Relaxed point defects in InGaAgAuO4 (P2/c)

Each is one defect in a periodic cell, named by the atoms that it adds and removes. Nearby atoms may have rearranged, and its site needn't be the most stable one. Unless it was free, the lattice is the bulk crystal's, which may come from another functional.

Au in place of one In atom (Ag8Au9Ga8In7O32, charge -1, atomic moments summing to 1 μB), relaxed in r2SCAN:
64
Lattice="4.9312 -6.3057 5.2089 4.9312 6.3057 5.2089 -3.1066 0 10.4167" pbc="T T T"
O 0.024 0.938 3.406
Au 2.069 -2.443 3.908
Ag 2.062 0.856 3.858
O 4.088 0.89 4.394
O 4.031 -2.477 4.534
O 4.041 3.783 4.514
O -0.742 -0.904 5.97
Au 4.572 -5.472 6.485
Ga 4.491 -2.383 6.523
Ag 1.28 -0.805 6.506
In 4.533 0.803 6.509
Au 1.298 2.421 6.501
Ga 4.582 3.881 6.493
O 3.306 -0.843 7.026
O 3.266 2.462 7.14
O 3.123 -3.562 7.27
O 5.044 -2.455 8.497
O 5.04 3.806 8.487
O -1.494 0.907 8.598
O 4.985 0.906 8.618
Ga 3.726 -3.902 9.092
Au 0.511 -2.421 9.135
Au 7.007 -2.443 9.113
In 3.762 -0.812 9.117
Ag 0.523 0.856 9.123
Ga 3.765 2.379 9.108
In 3.771 5.508 9.068
Ag 7.012 0.86 9.155
O 2.548 0.91 9.626
O 9.056 0.893 9.58
O 2.487 3.838 9.727
O 2.471 -2.442 9.804
O 4.258 -3.826 11.086
O 4.239 2.48 11.071
O 4.225 -0.899 11.216
In 2.98 -5.496 11.716
Ga 3.002 -2.373 11.73
Ag -0.209 -0.935 11.727
Ag 6.268 -0.871 11.694
In 2.996 0.814 11.717
Au -0.263 2.457 11.706
Ga 2.976 3.93 11.704
Au 6.184 2.521 11.754
O 8.29 -0.981 12.199
O 1.799 -0.898 12.246
O 1.706 2.47 12.329
O 1.718 -3.827 12.358
O 3.493 -2.479 13.689
O 3.494 3.794 13.654
O 3.427 0.893 13.807
Ga 2.216 -3.929 14.331
Au 5.456 -2.421 14.313
In 2.214 -0.821 14.337
Ag 5.454 0.861 14.31
Ga 2.208 2.363 14.307
In 2.243 5.475 14.359
O 7.472 0.912 14.834
O 2.723 -3.734 16.267
O 2.724 2.371 16.275
O 2.802 5.096 16.329
O 2.634 -0.915 16.426
Au 4.684 2.373 16.927
Ag 4.665 -0.845 16.959
O 6.706 -0.909 17.454

In in place of one O atom (Ag8Au8Ga8In9O31, charge +1), loosely relaxed in r2SCAN:
64
Lattice="4.9312 -6.3057 5.2089 4.9312 6.3057 5.2089 -3.1066 0 10.4167" pbc="T T T"
O -0.028 0.956 3.41
Ag 2.021 -0.076 3.675
Au 2.043 -2.652 3.897
In 2.459 2.472 4.135
O 4.11 0.996 4.424
O 4.014 -2.525 4.483
O 4.14 3.762 4.575
O -0.749 -0.903 5.987
Ga 4.494 -2.348 6.373
In 4.538 -5.464 6.523
Ag 1.279 -0.832 6.491
In 4.581 0.833 6.523
Ga 4.576 3.939 6.514
Au 1.251 2.449 6.591
O 3.32 -0.892 6.976
O 3.251 2.497 7.137
O 3.31 -3.725 7.202
Au 6.02 -1.832 8.527
O 5.023 3.821 8.478
O -1.524 0.88 8.625
O 4.943 0.986 8.61
Au 0.548 -2.426 9.078
In 3.67 -0.761 9.104
Ag 6.965 0.818 9.147
Ag 0.491 0.868 9.118
Ga 3.729 2.414 9.111
In 3.724 5.489 9.099
Ga 3.622 -4.015 9.157
O 2.508 0.938 9.618
O 8.998 0.91 9.636
O 2.514 -2.493 9.721
O 2.463 3.836 9.746
O 4.228 -3.842 11.086
O 4.271 2.497 11.082
O -2.278 -0.877 11.212
O 4.183 -0.894 11.209
Ag -0.225 -0.902 11.536
In 2.969 -5.52 11.748
Ga 3.008 -2.378 11.723
Ag 6.224 -0.858 11.681
In 2.995 0.84 11.708
Au -0.251 2.468 11.707
Au 6.239 2.479 11.75
Ga 2.977 3.932 11.716
O 1.759 -0.906 12.162
O 8.252 -0.898 12.208
O 1.744 -3.828 12.351
O 1.736 2.498 12.35
O 3.471 -2.465 13.687
O 3.521 3.868 13.678
O 3.429 0.893 13.793
In 2.135 -0.791 14.24
Ga 2.222 -3.94 14.308
Au 5.43 -2.422 14.324
Ag 5.424 0.808 14.296
In 2.145 5.481 14.328
Ga 2.377 2.41 14.359
O 7.402 0.859 14.87
O 2.691 -3.81 16.268
O 2.63 -0.878 16.289
O 2.786 2.465 16.333
Ag 4.672 -0.811 16.813
Au 4.731 2.411 16.935
O 6.665 -0.915 17.443

In in place of one O atom (Ag8Au8Ga8In9O31, charge +3), loosely relaxed in r2SCAN:
64
Lattice="4.9312 -6.3057 5.2089 4.9312 6.3057 5.2089 -3.1066 0 10.4167" pbc="T T T"
O 0.036 0.969 3.414
Ag 1.987 0.048 3.812
Au 2.041 -2.581 3.875
In 2.422 2.623 4.141
O 3.982 1.007 4.399
O 4.012 -2.507 4.462
O 4.124 3.761 4.574
O -0.727 -0.918 5.974
Ga 4.468 -2.375 6.335
In 4.553 -5.48 6.515
Ag 1.284 -0.906 6.539
In 4.53 0.831 6.505
Ga 4.586 3.935 6.521
Au 1.268 2.443 6.567
O 3.344 -0.936 7.022
O 3.233 2.485 7.133
O 3.33 -3.747 7.21
Au 6.144 -1.636 8.403
O 5.02 3.788 8.476
O -1.512 0.883 8.618
O 4.945 0.914 8.597
Au 0.546 -2.434 9.084
In 3.639 -0.775 9.134
Ag 0.485 0.842 9.145
Ga 3.735 2.387 9.13
In 3.722 5.462 9.098
Ga 3.609 -4.042 9.153
Ag 6.974 0.908 9.164
O 2.501 0.933 9.622
O 9.011 0.922 9.638
O 2.525 -2.518 9.72
O 2.456 3.807 9.741
O 4.27 -3.84 11.07
O 4.268 2.474 11.091
O -2.274 -0.896 11.207
O 4.186 -0.907 11.199
Ag -0.241 -0.915 11.611
In 2.991 -5.531 11.741
Ga 3.002 -2.389 11.724
Ag 6.228 -0.823 11.686
In 2.979 0.831 11.717
Au -0.251 2.484 11.733
Ga 2.984 3.927 11.715
Au 6.244 2.449 11.752
O 1.757 -0.913 12.177
O 8.261 -0.9 12.215
O 1.741 -3.841 12.33
O 1.704 2.492 12.369
O 3.479 -2.479 13.685
O 3.517 3.855 13.678
O 3.393 0.888 13.819
In 2.151 -0.801 14.244
Ga 2.226 -3.948 14.29
Au 5.431 -2.459 14.313
Ag 5.421 0.831 14.281
In 2.16 5.489 14.317
Ga 2.362 2.413 14.356
O 7.418 0.835 14.856
O 2.709 -3.794 16.29
O 2.611 -0.868 16.313
O 2.755 2.437 16.323
Ag 4.714 -0.762 16.71
Au 4.719 2.39 16.918
O 6.68 -0.925 17.433

In in place of one O atom (Ag8Au8Ga8In9O31, charge +2, atomic moments summing to 0.8 μB), loosely relaxed in r2SCAN:
64
Lattice="4.9312 -6.3057 5.2089 4.9312 6.3057 5.2089 -3.1066 0 10.4167" pbc="T T T"
O 0.005 0.965 3.415
Ag 2.005 -0.017 3.761
Au 2.043 -2.617 3.882
In 2.427 2.554 4.14
O 4.044 0.999 4.408
O 4.012 -2.517 4.471
O 4.127 3.762 4.574
O -0.736 -0.912 5.982
Ga 4.48 -2.361 6.351
In 4.548 -5.472 6.521
Ag 1.282 -0.871 6.527
In 4.552 0.833 6.511
Ga 4.579 3.937 6.517
Au 1.255 2.444 6.585
O 3.334 -0.916 7.003
O 3.24 2.492 7.136
O 3.319 -3.737 7.206
Au 6.103 -1.716 8.444
O 5.023 3.805 8.476
O -1.516 0.881 8.623
O 4.946 0.956 8.601
Au 0.546 -2.428 9.081
In 3.677 -0.773 9.123
Ag 0.491 0.846 9.134
Ga 3.731 2.398 9.12
In 3.727 5.474 9.1
Ga 3.608 -4.034 9.154
Ag 6.973 0.871 9.157
O 2.509 0.927 9.618
O 9.008 0.918 9.639
O 2.522 -2.505 9.718
O 2.46 3.82 9.743
O 4.246 -3.842 11.078
O 4.269 2.484 11.086
O -2.277 -0.887 11.211
O 4.186 -0.903 11.208
Ag -0.238 -0.909 11.586
In 2.983 -5.527 11.746
Ga 3.004 -2.386 11.722
Ag 6.227 -0.839 11.692
In 2.984 0.834 11.709
Au -0.252 2.481 11.722
Au 6.24 2.463 11.75
Ga 2.981 3.929 11.715
O 1.757 -0.912 12.169
O 8.258 -0.898 12.214
O 1.741 -3.837 12.339
O 1.718 2.495 12.357
O 3.475 -2.474 13.686
O 3.517 3.861 13.679
O 3.408 0.892 13.802
In 2.143 -0.795 14.24
Ga 2.226 -3.944 14.299
Au 5.43 -2.444 14.319
Ag 5.42 0.822 14.285
In 2.151 5.484 14.323
Ga 2.361 2.41 14.355
O 7.407 0.842 14.864
O 2.7 -3.8 16.28
O 2.62 -0.87 16.294
O 2.768 2.451 16.325
Ag 4.698 -0.775 16.748
Au 4.723 2.399 16.924
O 6.674 -0.919 17.437

In in place of one Ag atom (Ag7Au8Ga8In9O32, charge +2), loosely relaxed in r2SCAN:
64
Lattice="4.9312 -6.3057 5.2089 4.9312 6.3057 5.2089 -3.1066 0 10.4167" pbc="T T T"
O 0.05 0.924 3.408
Au 2.072 -2.412 3.929
Ag 2.065 0.842 3.945
O 4.101 0.91 4.432
O 4.039 3.848 4.522
O 4.058 -2.461 4.55
O -0.764 -0.893 6.031
In 4.517 -5.493 6.518
Ga 4.51 -2.393 6.506
Ag 1.299 -0.858 6.512
In 4.543 0.85 6.518
Au 1.299 2.474 6.516
Ga 4.54 3.944 6.529
O 3.365 -0.887 6.984
O 3.267 -3.817 7.148
O 3.257 2.509 7.144
O 5.068 -2.457 8.46
O 5.037 3.841 8.501
O -1.5 0.903 8.588
O 4.994 0.92 8.599
Ga 3.765 -3.913 9.115
Au 0.523 -2.41 9.096
Au 7.02 -2.406 9.09
In 3.768 -0.796 9.101
Ag 0.538 0.829 9.076
Ag 7.016 0.898 9.111
Ga 3.769 2.39 9.114
In 3.764 5.507 9.126
O 2.551 0.924 9.616
O 9.039 0.915 9.617
O 2.494 -2.464 9.725
O 2.463 3.843 9.764
O 4.276 -3.797 11.085
O 4.268 2.487 11.084
O -2.28 -0.897 11.23
O 4.216 -0.902 11.2
In 2.994 -5.457 11.711
Ga 2.987 -2.363 11.695
Ag -0.258 -0.868 11.723
Ag 6.232 -0.828 11.709
In 3.014 0.813 11.713
Au -0.254 2.295 11.726
Au 6.234 2.44 11.721
Ga 3.024 3.91 11.723
O 1.77 -0.894 12.203
O 8.244 -0.899 12.239
O 1.716 -3.806 12.352
O 1.702 2.464 12.351
O 3.492 -2.46 13.703
O 3.471 3.843 13.678
O 3.425 0.908 13.825
Ga 2.21 -3.922 14.315
Au 5.442 -2.419 14.338
In 2.175 -0.799 14.288
Ag 5.447 0.901 14.337
Ga 2.218 2.386 14.331
In 2.241 5.507 14.353
O 7.47 0.921 14.84
O 2.725 -3.841 16.295
O 2.712 2.5 16.295
O 2.747 -0.908 16.429
In 4.689 -1.273 16.886
Au 4.679 2.446 16.931
O 6.611 -0.907 17.421

In in place of one Ag atom (Ag7Au8Ga8In9O32, charge +1, atomic moments summing to 0.8 μB), loosely relaxed in r2SCAN:
64
Lattice="4.9312 -6.3057 5.2089 4.9312 6.3057 5.2089 -3.1066 0 10.4167" pbc="T T T"
O 0.047 0.919 3.395
Au 2.065 -2.433 3.904
Ag 2.062 0.868 3.919
O 4.087 0.922 4.416
O 4.034 -2.481 4.54
O 4.052 3.846 4.528
O -0.727 -0.898 6.005
In 4.519 -5.488 6.506
Ga 4.501 -2.383 6.503
Ag 1.3 -0.853 6.51
In 4.528 0.831 6.509
Au 1.299 2.476 6.51
Ga 4.54 3.935 6.516
O 3.329 -0.894 7.012
O 3.262 -3.819 7.146
O 3.255 2.497 7.139
O 5.049 -2.465 8.468
O 5.032 3.834 8.483
O -1.488 0.916 8.602
O 4.982 0.917 8.597
Ga 3.767 -3.915 9.115
Au 0.534 -2.427 9.117
Au 7.023 -2.389 9.082
In 3.768 -0.802 9.111
Ag 0.54 0.864 9.103
Ag 7.013 0.879 9.099
Ga 3.767 2.39 9.114
In 3.765 5.503 9.115
O 2.557 0.922 9.628
O 9.042 0.902 9.611
O 2.499 -2.469 9.742
O 2.485 3.839 9.758
O 4.275 -3.809 11.085
O 4.273 2.485 11.086
O -2.279 -0.899 11.227
O 4.213 -0.904 11.21
In 3.006 -5.474 11.72
Ga 2.986 -2.371 11.71
Ag -0.258 -0.85 11.723
Ag 6.231 -0.833 11.712
In 3.015 0.818 11.724
Au -0.25 2.362 11.722
Au 6.233 2.437 11.723
Ga 3.033 3.922 11.726
O 1.769 -0.892 12.206
O 8.247 -0.9 12.228
O 1.717 -3.817 12.348
O 1.723 2.473 12.356
O 3.479 -2.463 13.696
O 3.499 3.824 13.69
O 3.421 0.896 13.831
Ga 2.208 -3.924 14.316
Au 5.441 -2.397 14.348
In 2.16 -0.807 14.3
Ag 5.448 0.88 14.348
Ga 2.22 2.383 14.33
In 2.257 5.5 14.342
O 7.481 0.919 14.84
O 2.708 -3.836 16.293
O 2.707 2.486 16.296
O 2.656 -0.907 16.409
In 4.686 -1.173 16.898
Au 4.677 2.424 16.929
O 6.7 -0.905 17.442

In in place of one Au atom (Ag8Au7Ga8In9O32, charge +2), loosely relaxed in r2SCAN:
64
Lattice="4.9312 -6.3057 5.2089 4.9312 6.3057 5.2089 -3.1066 0 10.4167" pbc="T T T"
O 0.066 0.889 3.402
Au 2.071 -2.438 3.907
Ag 2.077 0.782 3.92
O 4.098 0.9 4.402
O 4.048 -2.485 4.532
O 4.03 3.807 4.52
O -0.73 -0.925 5.998
In 4.555 -5.506 6.519
Ga 4.499 -2.395 6.493
Ag 1.299 -0.894 6.512
In 4.525 0.805 6.505
Au 1.303 2.455 6.512
Ga 4.543 3.912 6.524
O 3.331 -0.922 7.014
O 3.277 -3.844 7.141
O 3.256 2.475 7.14
O 5.072 -2.501 8.475
O 5.032 3.814 8.492
O -1.49 0.897 8.615
O 4.989 0.893 8.597
Ga 3.767 -3.945 9.111
Au 7.024 -2.515 9.075
Au 0.534 -2.437 9.101
In 3.78 -0.825 9.112
Ag 0.537 0.783 9.081
Ag 7.008 0.896 9.148
Ga 3.775 2.359 9.117
In 3.758 5.478 9.111
O 2.544 0.892 9.615
O 9.046 0.906 9.638
O 2.503 -2.49 9.733
O 2.463 3.802 9.753
O 4.279 -3.83 11.089
O 4.261 2.459 11.089
O -2.281 -0.931 11.213
O 4.215 -0.92 11.213
In 3.009 -5.502 11.721
Ga 2.99 -2.394 11.701
Ag -0.253 -0.939 11.719
Ag 6.23 -0.846 11.715
In 2.976 0.799 11.706
Au 6.236 2.406 11.715
In -0.254 3.039 11.719
Ga 3.032 3.912 11.732
O 1.776 -0.93 12.222
O 8.247 -0.919 12.221
O 1.72 -3.839 12.348
O 1.666 2.494 12.328
O 3.507 -2.502 13.707
O 3.487 3.818 13.693
O 3.423 0.901 13.796
Ga 2.202 -3.939 14.312
In 2.21 -0.822 14.314
Ag 5.463 0.896 14.286
Ga 2.23 2.366 14.33
In 2.222 5.486 14.33
Au 5.442 -2.521 14.364
O 7.483 0.894 14.834
O 2.76 -3.812 16.315
O 2.71 2.464 16.294
O 2.675 -0.923 16.418
Ag 4.68 -0.535 16.918
Au 4.683 2.423 16.92
O 6.684 -0.922 17.438

In in place of one Au atom (Ag8Au7Ga8In9O32, charge +1, atomic moments summing to 0.9 μB), relaxed in r2SCAN:
64
Lattice="4.9312 -6.3057 5.2089 4.9312 6.3057 5.2089 -3.1066 0 10.4167" pbc="T T T"
O 0.06 0.888 3.398
Au 2.058 -2.429 3.894
Ag 2.078 0.799 3.914
O 4.103 0.903 4.395
O 4.021 -2.475 4.518
O 4.047 3.805 4.53
O -0.719 -0.925 5.995
In 4.543 -5.503 6.509
Ga 4.491 -2.398 6.49
Ag 1.299 -0.887 6.513
In 4.521 0.8 6.497
Au 1.301 2.442 6.512
Ga 4.542 3.913 6.512
O 3.321 -0.921 7.019
O 3.257 2.47 7.132
O 3.26 -3.845 7.151
O 5.05 -2.5 8.479
O 5.028 3.812 8.475
O -1.495 0.9 8.621
O 4.981 0.893 8.59
Ga 3.77 -3.943 9.115
Au 7.018 -2.494 9.092
Au 0.546 -2.425 9.12
In 3.779 -0.826 9.115
Ag 0.536 0.795 9.091
Ag 6.997 0.879 9.133
Ga 3.77 2.362 9.111
In 3.761 5.478 9.11
O 2.55 0.891 9.621
O 9.025 0.889 9.62
O 2.509 -2.49 9.749
O 2.486 3.805 9.747
O 4.278 -3.836 11.092
O 4.276 2.459 11.077
O -2.28 -0.925 11.215
O 4.217 -0.919 11.216
In 3.012 -5.506 11.729
Ga 2.991 -2.393 11.712
Ag -0.253 -0.917 11.719
Ag 6.233 -0.855 11.713
In 2.992 0.803 11.718
Au 6.235 2.406 11.717
In -0.253 2.998 11.719
Ga 3.039 3.908 11.734
O 1.776 -0.922 12.218
O 8.249 -0.917 12.22
O 1.715 -3.842 12.348
O 1.745 2.482 12.352
O 3.489 -2.503 13.695
O 3.514 3.828 13.704
O 3.445 0.883 13.817
Ga 2.186 -3.94 14.318
In 2.208 -0.826 14.313
Ag 5.474 0.882 14.303
Ga 2.247 2.365 14.324
In 2.223 5.481 14.328
Au 5.445 -2.499 14.352
O 7.489 0.895 14.841
O 2.683 -3.824 16.291
O 2.714 2.459 16.294
O 2.649 -0.925 16.412
Ag 4.677 -0.516 16.917
Au 4.682 2.428 16.922
O 6.706 -0.922 17.44
